Relaxed structures from a DFT study of C at the Σ5 (310)[001] symmetric tilt grain boundary in bcc W

They can include metastable forms and reference structures, such as a clean host or a free molecule. Learned potentials proposed many of the starting structures, and made any amorphous part.

A periodic cell (CW130), relaxed in r2SCAN with the first 15 atoms held:
131
Lattice="7.9225 5.0106 0 -7.9225 5.0106 0 0 0 26.6772" pbc="T T T"
W -6.338 4.475 0
W -3.169 4.475 0
W 0 4.475 0
W 3.169 4.476 0
W 6.338 4.475 0
W 0.373 1.506 1.23
W -4.381 6.518 1.23
W -1.212 6.517 1.23
W 1.957 6.517 1.23
W 5.126 6.517 1.23
W -0.372 1.506 25.447
W -5.125 6.518 25.447
W -1.957 6.517 25.447
W 1.212 6.517 25.447
W 4.381 6.517 25.447
W -4.463 3.512 2.145
W -1.294 3.513 2.146
W 1.875 3.513 2.144
W 5.044 3.513 2.145
W 0.291 8.524 2.145
W -6.043 5.499 3.161
W -2.874 5.499 3.161
W 0.295 5.499 3.161
W 3.463 5.498 3.161
W 6.633 5.498 3.161
W -2.879 2.51 4.172
W 0.29 2.509 4.171
W 3.459 2.51 4.173
W -1.295 7.52 4.172
W 1.874 7.521 4.173
W -4.473 4.508 5.16
W -1.304 4.508 5.162
W 1.867 4.509 5.159
W 5.036 4.508 5.16
W 0.282 9.517 5.161
W -1.304 1.498 6.156
W 1.864 1.5 6.157
W -2.89 6.51 6.157
W 0.279 6.509 6.157
W 3.45 6.51 6.158
W -2.893 3.504 7.169
W 0.274 3.503 7.165
W 3.445 3.505 7.169
W -1.308 8.515 7.17
W 1.86 8.515 7.172
W 0.269 0.492 8.166
W -4.487 5.503 8.165
W -1.319 5.507 8.169
W 1.851 5.51 8.162
W 5.025 5.505 8.167
W -1.321 2.488 9.149
W 1.844 2.498 9.149
W -2.906 7.501 9.158
W 0.263 7.502 9.158
W 3.439 7.503 9.156
W -6.078 4.508 10.174
W -2.902 4.508 10.172
W 0.254 4.524 10.151
W 3.425 4.52 10.157
W 6.595 4.504 10.177
W -4.52 6.479 11.141
W 0.246 1.48 11.164
W -1.343 6.501 11.205
W 1.835 6.501 11.177
W 5.012 6.494 11.196
W -4.426 3.497 12.1
W -1.252 3.493 12.094
W 1.881 3.507 12.079
W 4.997 3.476 12.105
W 0.315 8.497 12.101
C 3.167 2.171 13.339
W 0.008 5.51 13.335
W 6.328 5.51 13.34
W -6.346 5.583 13.321
W 3.168 5.623 13.338
W -3.162 5.581 13.353
W -5.085 3.498 14.578
W -1.902 3.487 14.577
W 1.34 3.476 14.573
W 4.455 3.507 14.598
W -0.334 8.505 14.584
W -0.245 1.492 15.471
W -4.991 6.48 15.536
W -1.834 6.491 15.511
W 1.323 6.495 15.48
W 4.499 6.502 15.499
W -6.607 4.51 16.505
W -3.431 4.508 16.503
W -0.26 4.504 16.5
W 2.91 4.52 16.52
W 6.081 4.525 16.525
W -1.849 2.492 17.52
W 1.32 2.491 17.52
W -3.43 7.509 17.528
W -0.265 7.5 17.529
W 2.897 7.503 17.521
W -0.268 0.496 18.507
W -5.023 5.503 18.512
W -1.856 5.504 18.511
W 1.311 5.505 18.509
W 4.485 5.51 18.515
W -3.446 3.505 19.505
W -0.277 3.504 19.507
W 2.892 3.505 19.508
W -1.859 8.514 19.511
W 1.307 8.515 19.507
W -1.865 1.498 20.521
W 1.304 1.499 20.52
W -3.45 6.51 20.52
W -0.281 6.508 20.521
W 2.887 6.51 20.519
W -5.037 4.507 21.517
W -1.869 4.506 21.515
W 1.299 4.508 21.516
W 4.468 4.508 21.518
W -0.284 9.518 21.515
W -3.461 2.509 22.504
W -0.292 2.509 22.506
W 2.877 2.509 22.505
W -1.877 7.519 22.506
W 1.292 7.519 22.505
W -6.634 5.499 23.517
W -3.465 5.499 23.517
W -0.296 5.498 23.516
W 2.873 5.499 23.516
W 6.043 5.499 23.517
W -5.047 3.512 24.534
W -1.878 3.513 24.532
W 1.291 3.513 24.533
W 4.46 3.513 24.534
W -0.294 8.524 24.532

A periodic cell (CW130), relaxed in r2SCAN with the first 15 atoms held:
131
Lattice="7.9225 5.0106 0 -7.9225 5.0106 0 0 0 26.6772" pbc="T T T"
W -6.338 4.475 0
W -3.169 4.475 0
W 0 4.475 0
W 3.169 4.476 0
W 6.338 4.475 0
W 0.373 1.506 1.23
W -4.381 6.518 1.23
W -1.212 6.517 1.23
W 1.957 6.517 1.23
W 5.126 6.517 1.23
W -0.372 1.506 25.447
W -5.125 6.518 25.447
W -1.957 6.517 25.447
W 1.212 6.517 25.447
W 4.381 6.517 25.447
W -4.459 3.512 2.144
W -1.29 3.511 2.142
W 1.879 3.512 2.146
W 5.048 3.512 2.143
W 0.295 8.523 2.143
W -6.037 5.498 3.159
W -2.868 5.498 3.158
W 0.302 5.498 3.158
W 3.47 5.498 3.158
W 6.639 5.498 3.159
W -2.87 2.509 4.17
W 0.3 2.51 4.169
W 3.469 2.51 4.169
W -1.285 7.52 4.17
W 1.884 7.519 4.171
W -4.46 4.508 5.156
W -1.29 4.506 5.154
W 1.88 4.509 5.161
W 5.048 4.507 5.156
W 0.295 9.518 5.157
W -1.29 1.497 6.152
W 1.879 1.499 6.154
W -2.874 6.509 6.15
W 0.298 6.509 6.152
W 3.464 6.509 6.154
W -2.878 3.503 7.161
W 0.295 3.505 7.165
W 3.461 3.505 7.164
W -1.29 8.515 7.162
W 1.876 8.512 7.168
W -1.299 5.501 8.148
W 0.292 0.495 8.162
W -4.47 5.505 8.159
W 1.874 5.506 8.176
W 5.044 5.505 8.158
W -1.29 2.49 9.135
W -2.887 7.508 9.134
W 0.297 7.499 9.149
W 1.875 2.493 9.152
W 3.449 7.498 9.151
W -2.901 4.511 10.143
W -6.059 4.512 10.168
W 0.279 4.508 10.159
W 3.477 4.515 10.169
W 6.635 4.51 10.159
W -1.338 6.497 11.114
W 5.06 6.514 11.142
W 0.288 1.506 11.184
W -4.487 6.513 11.181
W 1.843 6.477 11.239
W -4.429 3.495 12.089
W -1.292 3.493 12.06
W 1.952 3.533 12.095
W 5.129 3.468 12.109
W 0.333 8.511 12.099
C 1.582 5.436 13.339
W -6.34 5.542 13.338
W 3.548 5.641 13.282
W 6.424 5.56 13.325
W -3.259 5.559 13.352
W -0.384 5.642 13.395
W -5.088 3.501 14.577
W -1.962 3.469 14.569
W 1.214 3.534 14.582
W 4.458 3.494 14.617
W -0.327 8.508 14.588
W 1.323 6.478 15.435
W -0.27 1.503 15.495
W -5.046 6.519 15.491
W -1.896 6.516 15.533
W 4.503 6.498 15.562
W -6.618 4.513 16.508
W -3.468 4.511 16.517
W -0.31 4.516 16.509
W 2.888 4.509 16.518
W 6.068 4.513 16.534
W -1.869 2.498 17.543
W 1.293 2.494 17.525
W -3.464 7.501 17.542
W -0.281 7.499 17.525
W 2.871 7.5 17.527
W -0.286 0.496 18.518
W -5.048 5.506 18.514
W -1.878 5.506 18.518
W 1.293 5.506 18.5
W 4.465 5.501 18.528
W -3.465 3.505 19.514
W -0.293 3.506 19.513
W 2.873 3.506 19.512
W -1.876 8.514 19.515
W 1.291 8.513 19.509
W -1.88 1.498 20.527
W 1.289 1.499 20.523
W -3.465 6.508 20.525
W -0.296 6.509 20.523
W 2.871 6.509 20.525
W -5.051 4.508 21.519
W -1.882 4.507 21.52
W 1.287 4.508 21.516
W 4.456 4.505 21.523
W -0.296 9.518 21.52
W -3.471 2.509 22.507
W -0.302 2.509 22.508
W 2.867 2.51 22.508
W -1.885 7.519 22.507
W 1.283 7.519 22.506
W -6.64 5.498 23.518
W -3.471 5.498 23.518
W -0.302 5.498 23.519
W 2.866 5.498 23.519
W 6.036 5.499 23.519
W -5.051 3.513 24.534
W -1.882 3.513 24.534
W 1.287 3.513 24.533
W 4.456 3.512 24.536
W -0.297 8.523 24.534

A periodic cell (CW130), relaxed in r2SCAN with the first 15 atoms held:
131
Lattice="7.9225 5.0106 0 -7.9225 5.0106 0 0 0 26.6772" pbc="T T T"
W -6.338 4.475 0
W -3.169 4.475 0
W 0 4.475 0
W 3.169 4.476 0
W 6.338 4.475 0
W 0.373 1.506 1.23
W -4.381 6.518 1.23
W -1.212 6.517 1.23
W 1.957 6.517 1.23
W 5.126 6.517 1.23
W -0.372 1.506 25.447
W -5.125 6.518 25.447
W -1.957 6.517 25.447
W 1.212 6.517 25.447
W 4.381 6.517 25.447
W -4.455 3.506 2.137
W -1.286 3.506 2.139
W 1.883 3.506 2.141
W 5.052 3.506 2.138
W 0.298 8.516 2.138
W -6.032 5.488 3.151
W -2.863 5.488 3.152
W 0.306 5.487 3.154
W 3.476 5.487 3.153
W 6.644 5.488 3.151
W -2.862 2.494 4.164
W 0.305 2.495 4.164
W 3.477 2.496 4.165
W -1.278 7.505 4.163
W 1.892 7.502 4.157
W -4.448 4.487 5.144
W 5.055 4.488 5.15
W 0.3 9.499 5.144
W -1.281 4.489 5.15
W 1.887 4.488 5.152
W -1.283 1.478 6.14
W 1.892 1.478 6.138
W -2.858 6.49 6.144
W 0.305 6.482 6.145
W 3.477 6.481 6.146
W 1.89 8.472 7.117
W -2.859 3.476 7.153
W 0.304 3.48 7.161
W 3.477 3.48 7.164
W -1.282 8.486 7.155
W 0.286 0.472 8.123
W -4.429 5.486 8.123
W -1.283 5.47 8.16
W 1.886 5.466 8.158
W 5.056 5.469 8.158
W 1.89 2.464 9.141
W 0.284 7.444 9.133
W 3.492 7.446 9.132
W -1.28 2.464 9.15
W -2.867 7.475 9.158
W -6.03 4.4 9.931
W -2.863 4.485 10.157
W 0.301 4.477 10.176
W 3.477 4.479 10.178
W 6.643 4.48 10.16
W 0.315 1.444 11.147
W -4.488 6.456 11.181
W -1.308 6.482 11.194
W 1.871 6.472 11.17
W 5.046 6.486 11.184
C -6.016 5.039 11.846
W -4.401 3.526 12.127
W -1.214 3.467 12.117
W 1.947 3.495 12.141
W 5.126 3.5 12.123
W 0.408 8.532 12.074
W -0.007 5.547 13.335
W -3.16 5.562 13.383
W 3.166 5.561 13.354
W 6.309 5.589 13.367
W -6.54 5.726 13.664
W -5.097 3.546 14.619
W -1.942 3.539 14.591
W 4.391 3.531 14.59
W 1.225 3.554 14.61
W -0.349 8.555 14.571
W -1.871 6.54 15.505
W 4.448 6.545 15.504
W 1.283 6.551 15.492
W -0.325 1.557 15.566
W -5.028 6.565 15.586
W 6.029 4.547 16.529
W -3.466 4.553 16.534
W -0.305 4.561 16.534
W 2.869 4.564 16.534
W -6.647 4.553 16.556
W -3.462 7.543 17.549
W -0.304 7.541 17.533
W 2.863 7.541 17.539
W -1.899 2.531 17.551
W 1.28 2.539 17.562
W -0.308 0.528 18.537
W -5.056 5.538 18.542
W -1.885 5.539 18.529
W 1.281 5.543 18.524
W 4.447 5.539 18.525
W -3.477 3.533 19.524
W -0.309 3.537 19.529
W 2.865 3.537 19.528
W -1.888 8.543 19.524
W 1.278 8.542 19.528
W -1.89 1.522 20.537
W 1.278 1.523 20.538
W -3.474 6.534 20.537
W -0.306 6.535 20.533
W 2.863 6.534 20.534
W -5.059 4.527 21.531
W -1.89 4.527 21.53
W 1.28 4.528 21.528
W 4.45 4.528 21.528
W -0.304 9.538 21.53
W -3.478 2.526 22.515
W -0.308 2.526 22.517
W 2.861 2.525 22.515
W -1.892 7.536 22.516
W 1.276 7.535 22.516
W -6.645 5.509 23.523
W -3.475 5.509 23.525
W -0.306 5.509 23.523
W 2.862 5.509 23.523
W 6.031 5.508 23.524
W -5.052 3.518 24.538
W -1.884 3.518 24.54
W 1.286 3.519 24.539
W 4.455 3.519 24.539
W -0.298 8.528 24.539

A periodic cell (CW130), relaxed in r2SCAN with the first 15 atoms held:
131
Lattice="7.9225 5.0106 0 -7.9225 5.0106 0 0 0 26.6772" pbc="T T T"
W -6.338 4.475 0
W -3.169 4.475 0
W 0 4.475 0
W 3.169 4.476 0
W 6.338 4.475 0
W 0.373 1.506 1.23
W -4.381 6.518 1.23
W -1.212 6.517 1.23
W 1.957 6.517 1.23
W 5.126 6.517 1.23
W -0.372 1.506 25.447
W -5.125 6.518 25.447
W -1.957 6.517 25.447
W 1.212 6.517 25.447
W 4.381 6.517 25.447
W -4.445 3.498 2.144
W -1.276 3.498 2.143
W 1.893 3.498 2.142
W 5.063 3.497 2.141
W 0.309 8.508 2.144
W -6.019 5.474 3.156
W -2.85 5.474 3.157
W 0.32 5.473 3.158
W 3.489 5.473 3.157
W 6.659 5.473 3.155
W -2.843 2.473 4.17
W 0.325 2.473 4.17
W 3.495 2.472 4.171
W -1.258 7.484 4.172
W 1.912 7.483 4.17
W -4.426 4.46 5.158
W -1.258 4.463 5.156
W 1.911 4.462 5.154
W 5.079 4.459 5.152
W 0.327 9.471 5.155
W -1.25 1.443 6.149
W 1.921 1.443 6.154
W -2.834 6.454 6.155
W 0.335 6.453 6.157
W 3.504 6.451 6.155
W -2.832 3.438 7.163
W 0.338 3.443 7.162
W 3.506 3.437 7.166
W -1.243 8.446 7.169
W 1.926 8.447 7.167
W 0.344 0.411 8.144
W 5.096 5.413 8.144
W -4.408 5.432 8.16
W -1.244 5.434 8.161
W 1.923 5.427 8.157
W -1.228 2.415 9.137
W 1.929 2.411 9.154
W -2.826 7.419 9.159
W 0.345 7.418 9.159
W 3.526 7.409 9.156
W -5.953 4.393 10.137
W -2.8 4.414 10.166
W 0.331 4.434 10.167
W 3.513 4.396 10.165
W 6.712 4.399 10.177
W 0.301 1.398 11.095
W 5.131 6.324 11.091
W 1.901 6.394 11.148
W -4.461 6.391 11.19
W -1.28 6.431 11.183
W -4.167 3.221 12.146
W -1.15 3.404 12.148
W 1.948 3.443 12.136
W 5.168 3.446 12.138
W 0.563 8.49 12.161
C -5.507 4.744 12.434
W -0.041 5.555 13.334
W -3.214 5.543 13.364
W 3.109 5.556 13.372
W 6.232 5.623 13.401
W 1.238 0.954 13.556
W -5.198 3.678 14.521
W -1.976 3.591 14.592
W 1.208 3.628 14.617
W 4.358 3.564 14.584
W -0.399 8.616 14.569
W -1.924 6.585 15.468
W 1.251 6.627 15.456
W 4.394 6.612 15.466
W -0.389 1.625 15.572
W -5.1 6.619 15.566
W -6.699 4.617 16.517
W -3.531 4.604 16.503
W -0.345 4.621 16.531
W 2.835 4.622 16.529
W 5.982 4.598 16.521
W -1.945 2.581 17.538
W -3.508 7.585 17.533
W -0.346 7.589 17.518
W 2.819 7.598 17.501
W 1.238 2.591 17.55
W -0.346 0.571 18.529
W -5.095 5.579 18.527
W -1.927 5.582 18.512
W 1.245 5.59 18.509
W 4.408 5.585 18.511
W -3.514 3.572 19.509
W -0.342 3.577 19.52
W 2.834 3.574 19.518
W -1.921 8.58 19.512
W 1.245 8.581 19.506
W -1.919 1.555 20.527
W 1.252 1.555 20.527
W -3.502 6.565 20.525
W -0.333 6.567 20.523
W 2.836 6.568 20.518
W -5.081 4.552 21.521
W -1.912 4.554 21.519
W 1.258 4.556 21.519
W 4.428 4.555 21.518
W -0.326 9.564 21.521
W -3.497 2.547 22.508
W -0.327 2.546 22.509
W 2.843 2.546 22.509
W -1.91 7.556 22.509
W 1.258 7.557 22.507
W -6.656 5.525 23.517
W -3.487 5.524 23.517
W -0.318 5.524 23.516
W 2.85 5.524 23.515
W 6.02 5.524 23.518
W -5.059 3.526 24.534
W -1.891 3.527 24.533
W 1.279 3.527 24.534
W 4.448 3.528 24.532
W -0.305 8.537 24.532

A periodic cell (CW130), relaxed in r2SCAN with the first 15 atoms held:
131
Lattice="7.9225 5.0106 0 -7.9225 5.0106 0 0 0 26.6772" pbc="T T T"
W -6.338 4.475 0
W -3.169 4.475 0
W 0 4.475 0
W 3.169 4.476 0
W 6.338 4.475 0
W 0.373 1.506 1.23
W -4.381 6.518 1.23
W -1.212 6.517 1.23
W 1.957 6.517 1.23
W 5.126 6.517 1.23
W -0.372 1.506 25.447
W -5.125 6.518 25.447
W -1.957 6.517 25.447
W 1.212 6.517 25.447
W 4.381 6.517 25.447
W -4.467 3.523 2.144
W -1.298 3.522 2.141
W 1.871 3.523 2.143
W 5.04 3.522 2.142
W 0.287 8.533 2.144
W -6.047 5.517 3.161
W -2.878 5.514 3.159
W 0.291 5.514 3.157
W 3.46 5.515 3.158
W 6.63 5.515 3.157
W -2.886 2.534 4.167
W 0.286 2.534 4.167
W 3.453 2.534 4.165
W -1.3 7.545 4.167
W 1.869 7.546 4.167
W -4.479 4.54 5.16
W -1.311 4.538 5.154
W 1.861 4.538 5.153
W 5.031 4.537 5.154
W 0.276 9.55 5.159
W -1.309 1.536 6.147
W -2.9 6.546 6.15
W 0.271 6.547 6.143
W 3.445 6.549 6.146
W 1.857 1.536 6.156
W -2.901 3.547 7.159
W 0.269 3.543 7.154
W 3.439 3.544 7.156
W -1.318 8.558 7.16
W 1.853 8.561 7.166
W -1.342 5.558 8.148
W 1.846 5.566 8.141
W 5.028 5.558 8.149
W 0.262 0.544 8.172
W -4.499 5.558 8.18
W -1.33 2.538 9.138
W 0.25 7.555 9.134
W 3.434 7.56 9.143
W 1.843 2.562 9.152
W -2.912 7.547 9.15
W 0.208 4.598 10.085
W 3.461 4.59 10.102
W -6.09 4.564 10.171
W -2.928 4.557 10.162
W 6.586 4.556 10.161
W 1.836 6.602 11.148
W 0.26 1.547 11.199
W -1.373 6.543 11.193
W 5.026 6.549 11.196
W -4.558 6.567 11.256
W 1.83 3.862 11.958
W -4.452 3.524 12.104
W 5.043 3.548 12.107
W -1.295 3.563 12.067
W 0.242 8.515 12.062
C 1.808 2.07 12.714
W -0.002 5.531 13.341
W 6.348 5.513 13.335
W -3.169 5.495 13.37
W 3.219 5.574 13.383
W -6.395 5.339 13.526
W 1.344 3.316 14.52
W -4.999 3.368 14.633
W -1.882 3.429 14.572
W 4.461 3.457 14.609
W -0.329 8.416 14.59
W -0.248 1.417 15.527
W -1.834 6.436 15.503
W 1.34 6.418 15.501
W 4.524 6.44 15.536
W -4.972 6.414 15.555
W -6.592 4.427 16.536
W -3.409 4.448 16.532
W -0.247 4.447 16.493
W 2.905 4.447 16.509
W 6.084 4.449 16.529
W -1.836 2.441 17.54
W 1.327 2.437 17.522
W -0.26 7.442 17.535
W 2.91 7.44 17.547
W -3.423 7.451 17.541
W -0.26 0.442 18.524
W -5.015 5.451 18.524
W -1.841 5.455 18.518
W 1.321 5.45 18.512
W 4.491 5.455 18.525
W -3.438 3.461 19.518
W -0.268 3.461 19.513
W 2.898 3.459 19.514
W -1.853 8.471 19.518
W 1.314 8.468 19.522
W -1.859 1.46 20.53
W 1.309 1.46 20.525
W -3.443 6.472 20.529
W -0.275 6.469 20.527
W 2.893 6.469 20.53
W -5.033 4.476 21.525
W -1.863 4.475 21.522
W 1.304 4.475 21.522
W 4.473 4.476 21.525
W -0.28 9.486 21.525
W -3.457 2.484 22.51
W -0.288 2.484 22.509
W 2.881 2.485 22.509
W -1.873 7.494 22.509
W 1.296 7.494 22.511
W -6.631 5.482 23.521
W -3.462 5.481 23.523
W -0.293 5.481 23.521
W 2.876 5.481 23.522
W 6.044 5.481 23.522
W -5.046 3.503 24.537
W -1.877 3.504 24.537
W 1.292 3.503 24.537
W 4.461 3.503 24.537
W -0.293 8.514 24.538

A periodic cell (CW130), relaxed in r2SCAN with the first 15 atoms held:
131
Lattice="7.9225 5.0106 0 -7.9225 5.0106 0 0 0 26.6772" pbc="T T T"
W -6.338 4.475 0
W -3.169 4.475 0
W 0 4.475 0
W 3.169 4.476 0
W 6.338 4.475 0
W 0.373 1.506 1.23
W -4.381 6.518 1.23
W -1.212 6.517 1.23
W 1.957 6.517 1.23
W 5.126 6.517 1.23
W -0.372 1.506 25.447
W -5.125 6.518 25.447
W -1.957 6.517 25.447
W 1.212 6.517 25.447
W 4.381 6.517 25.447
W -4.455 3.511 2.145
W -1.286 3.51 2.142
W 1.883 3.511 2.145
W 5.051 3.511 2.146
W 0.298 8.522 2.145
W -6.031 5.496 3.16
W -2.863 5.496 3.16
W 0.307 5.495 3.159
W 3.475 5.495 3.16
W 6.643 5.495 3.16
W -2.864 2.505 4.171
W 0.307 2.504 4.171
W 3.476 2.507 4.175
W -1.278 7.517 4.171
W 1.892 7.517 4.17
W -4.451 4.505 5.162
W -1.285 4.502 5.152
W 1.887 4.501 5.159
W 5.054 4.501 5.161
W 0.303 9.512 5.158
W -1.281 1.49 6.154
W 1.891 1.494 6.158
W -2.867 6.506 6.161
W 0.308 6.502 6.151
W 3.476 6.5 6.159
W -2.87 3.495 7.164
W 0.305 3.493 7.156
W 3.478 3.497 7.186
W -1.278 8.507 7.166
W 1.895 8.51 7.163
W -1.294 5.496 8.134
W 0.31 0.491 8.152
W -4.455 5.507 8.178
W 1.896 5.494 8.156
W 5.053 5.488 8.17
W -1.302 2.476 9.142
W 0.324 7.498 9.138
W 1.879 2.493 9.164
W -2.856 7.498 9.182
W 3.472 7.479 9.159
W 0.259 4.51 10.084
W 6.669 4.495 10.144
W -6.024 4.516 10.159
W -2.898 4.5 10.154
W 3.494 4.477 10.244
W -1.263 6.422 11.115
W 0.261 1.458 11.162
W 1.869 6.474 11.157
W 5.048 6.467 11.191
W -4.485 6.569 11.257
W -4.402 3.493 12.097
W -1.31 3.486 12.085
W 1.601 3.545 12.071
W 0.462 8.494 12.129
C 3.575 3.514 12.343
W -2.377 8.431 12.257
W 3.114 5.49 13.329
W -6.347 5.579 13.343
W -0.072 5.555 13.346
W -3.198 5.485 13.354
W 6.38 5.665 13.394
W -5.125 3.507 14.572
W -1.947 3.504 14.591
W 1.203 3.493 14.608
W 4.413 3.512 14.598
W -0.342 8.56 14.588
W -0.289 1.511 15.541
W -5.045 6.515 15.509
W -1.875 6.524 15.47
W 1.284 6.518 15.474
W 4.442 6.518 15.481
W -6.634 4.531 16.521
W -3.471 4.529 16.509
W -0.306 4.538 16.52
W 2.862 4.528 16.508
W 6.03 4.536 16.513
W -1.894 2.511 17.534
W 1.284 2.51 17.539
W -3.472 7.519 17.521
W -0.307 7.522 17.518
W 2.863 7.514 17.519
W -0.302 0.509 18.525
W -5.054 5.518 18.514
W -1.889 5.523 18.508
W 1.279 5.522 18.508
W 4.446 5.52 18.508
W -3.477 3.517 19.509
W -0.307 3.519 19.512
W 2.864 3.517 19.509
W -1.891 8.528 19.506
W 1.278 8.526 19.507
W -1.893 1.509 20.524
W 1.278 1.508 20.524
W -3.475 6.519 20.52
W -0.306 6.52 20.52
W 2.863 6.519 20.521
W -5.059 4.516 21.517
W -1.89 4.517 21.516
W 1.279 4.516 21.517
W 4.448 4.515 21.517
W -0.306 9.525 21.519
W -3.478 2.516 22.505
W -0.309 2.515 22.505
W 2.861 2.516 22.508
W -1.893 7.527 22.505
W 1.276 7.526 22.505
W -6.644 5.503 23.517
W -3.475 5.503 23.516
W -0.306 5.503 23.516
W 2.863 5.503 23.518
W 6.031 5.503 23.517
W -5.054 3.516 24.533
W -1.885 3.515 24.533
W 1.284 3.515 24.533
W 4.453 3.515 24.532
W -0.3 8.525 24.533

A slab (CW130), relaxed in r2SCAN with the first 15 atoms held:
131
Lattice="7.9225 5.0106 0 -7.9225 5.0106 0 0 0 37.97" pbc="T T F"
W -0.352 1.51 18.25
W -5.105 6.521 18.25
W -1.937 6.521 18.25
W 1.232 6.521 18.25
W 4.401 6.521 18.25
W -6.332 4.482 19.484
W -3.163 4.482 19.484
W 0.006 4.482 19.484
W 3.174 4.482 19.484
W 6.343 4.482 19.484
W 0.369 1.511 20.71
W -4.384 6.522 20.71
W -1.216 6.522 20.71
W 1.953 6.522 20.71
W 5.122 6.522 20.71
C 2.876 2.16 6.32
W -0.306 5.407 6.476
W 6.06 5.407 6.477
W -6.542 5.627 6.467
W -3.548 5.625 6.465
W 2.878 5.739 6.474
W 1.359 3.499 7.233
W 4.392 3.497 7.232
W -5.047 3.538 7.287
W -1.878 3.572 7.313
W -0.295 8.581 7.314
W -0.291 1.526 8.266
W -1.88 6.537 8.265
W 1.275 6.52 8.283
W 4.478 6.519 8.284
W -5.046 6.479 8.439
W -6.648 4.489 9.312
W -3.441 4.488 9.311
W -0.292 4.494 9.318
W 2.878 4.509 9.282
W 6.048 4.494 9.318
W -1.871 2.495 10.313
W 1.278 2.513 10.315
W -3.444 7.524 10.316
W -0.294 7.505 10.313
W 2.878 7.508 10.304
W -0.297 0.501 11.3
W -5.048 5.506 11.328
W -1.876 5.512 11.3
W 1.29 5.512 11.302
W 4.461 5.512 11.302
W -3.464 3.511 12.31
W -0.297 3.51 12.315
W 2.872 3.519 12.308
W -1.88 8.521 12.315
W 1.287 8.522 12.31
W -1.875 1.503 13.318
W 1.295 1.507 13.317
W -3.46 6.517 13.317
W -0.29 6.514 13.317
W 2.879 6.518 13.31
W -5.042 4.513 14.322
W -1.874 4.516 14.313
W 1.296 4.515 14.317
W 4.464 4.515 14.317
W -0.288 9.526 14.313
W -3.463 2.516 15.304
W -0.292 2.517 15.307
W 2.876 2.517 15.301
W -1.879 7.527 15.307
W 1.292 7.526 15.304
W -6.63 5.505 16.317
W -3.461 5.504 16.317
W -0.292 5.505 16.317
W 2.877 5.505 16.314
W 6.046 5.504 16.317
W -5.04 3.516 17.338
W -1.871 3.518 17.334
W 1.299 3.518 17.337
W 4.467 3.518 17.337
W -0.286 8.529 17.334
W -4.455 3.519 21.631
W -1.286 3.519 21.631
W 1.883 3.519 21.631
W 5.052 3.519 21.631
W 0.298 8.529 21.631
W -6.036 5.505 22.65
W -2.867 5.505 22.65
W 3.471 5.505 22.65
W 6.64 5.505 22.65
W 0.302 5.505 22.65
W -2.866 2.516 23.659
W 0.303 2.516 23.659
W 3.472 2.516 23.659
W -1.281 7.527 23.659
W 1.888 7.527 23.659
W -4.453 4.513 24.65
W -1.284 4.513 24.65
W 1.885 4.513 24.65
W 5.054 4.513 24.65
W 0.301 9.523 24.65
W -1.285 1.505 25.647
W 1.884 1.505 25.647
W -2.869 6.515 25.647
W 0.3 6.515 25.647
W 3.469 6.515 25.647
W -2.865 3.506 26.656
W 0.304 3.506 26.656
W 3.473 3.507 26.656
W -1.281 8.517 26.656
W 1.888 8.517 26.656
W 0.304 0.489 27.658
W -4.449 5.5 27.658
W -1.28 5.5 27.658
W 1.889 5.5 27.658
W 5.058 5.5 27.658
W -1.281 2.497 28.642
W 1.888 2.497 28.642
W -2.866 7.507 28.642
W 0.303 7.507 28.642
W 3.472 7.507 28.642
W -6.038 4.519 29.683
W -2.869 4.519 29.683
W 0.3 4.519 29.683
W 3.469 4.519 29.683
W 6.638 4.519 29.683
W 0.299 1.549 30.657
W -4.454 6.56 30.657
W -1.285 6.56 30.658
W 1.884 6.56 30.657
W 5.053 6.56 30.657
W -4.45 3.434 31.467
W -1.281 3.434 31.467
W 1.888 3.434 31.467
W 5.057 3.434 31.467
W 0.304 8.444 31.467
